Relaxed structures: R-3m Sr3P2O8(0001) on P63mc GaN(10-10)

2 cells of Sr3P2O8(0001) on 3 of GaN(10-10), with [1-210] along [0001]; the film is strained by +2.8% and −3.4% in the plane and +0.5% along its normal. The learned potential PET-MAD placed the film on the substrate, for up to three pairs of terminations. DFT then relaxed up to 6 Å on each side of the interface, with the rest of the substrate held and the rest of the film rigid, and the same atoms of each slab alone.

The strained slab of R-3m Sr3P2O8(0001) alone (48 O, 12 P and 18 Sr atoms), relaxed in r2SCAN+rVV10:
78
Lattice="0 5.1828 0 -9.5471 0 0 0 0 32" pbc="T T F"
Sr -8.151 1.556 7.028
Sr -3.378 4.147 7.028
O -0.939 0.202 7.336
O -5.696 0.302 7.337
O -5.713 2.793 7.336
O -0.922 2.893 7.337
O -3.533 1.561 7.488
O -8.307 4.153 7.488
P -5.019 1.553 7.924
P -0.246 4.144 7.924
O -8.166 1.555 9.337
Sr -1.754 1.554 9.35
Sr -6.528 4.145 9.35
O -3.393 4.146 9.337
O -5.146 1.553 9.461
O -0.372 4.144 9.461
P -8.176 1.553 10.871
P -3.403 4.145 10.871
O -2.677 0.215 11.391
O -7.448 0.3 11.388
O -0.099 1.552 11.364
O -7.45 2.807 11.391
O -2.674 2.892 11.388
O -4.872 4.143 11.364
Sr -5.021 1.553 11.903
Sr -0.248 4.145 11.903
Sr -1.872 1.553 13.48
Sr -6.645 4.145 13.48
O -4.194 0.211 14.001
O -8.951 0.304 13.996
O -8.967 2.803 14.001
O -4.177 2.895 13.996
O -6.765 1.547 14.053
O -1.991 4.139 14.053
P -8.238 1.555 14.543
P -3.465 4.146 14.543
O -1.788 1.548 15.926
O -6.562 4.139 15.926
Sr -5.039 1.555 15.999
Sr -0.266 4.146 15.999
O -8.281 1.555 16.072
O -3.508 4.146 16.072
P -1.835 1.551 17.455
P -6.608 4.142 17.455
O -3.309 1.56 17.943
O -8.082 4.151 17.943
O -5.895 0.21 18.002
O -1.107 0.304 18.001
O -1.122 2.802 18.002
O -5.881 2.895 18.001
Sr -8.204 1.553 18.52
Sr -3.43 4.145 18.52
Sr -5.054 1.553 20.097
Sr -0.28 4.145 20.097
O -7.401 0.217 20.608
O -2.632 0.304 20.6
O -0.433 1.552 20.637
O -2.627 2.808 20.608
O -7.405 2.895 20.6
O -5.206 4.143 20.637
P -1.903 1.553 21.127
P -6.676 4.145 21.127
O -4.939 1.542 22.53
O -0.166 4.134 22.53
O -1.922 1.547 22.66
Sr -8.315 1.56 22.654
O -6.696 4.138 22.66
Sr -3.541 4.152 22.654
P -5.056 1.552 24.069
P -0.282 4.144 24.069
O -6.541 1.545 24.509
O -1.767 4.136 24.509
O -9.153 0.216 24.645
O -4.38 2.807 24.645
O -4.359 0.315 24.658
O -9.132 2.907 24.658
Sr -1.923 1.551 24.973
Sr -6.697 4.142 24.973
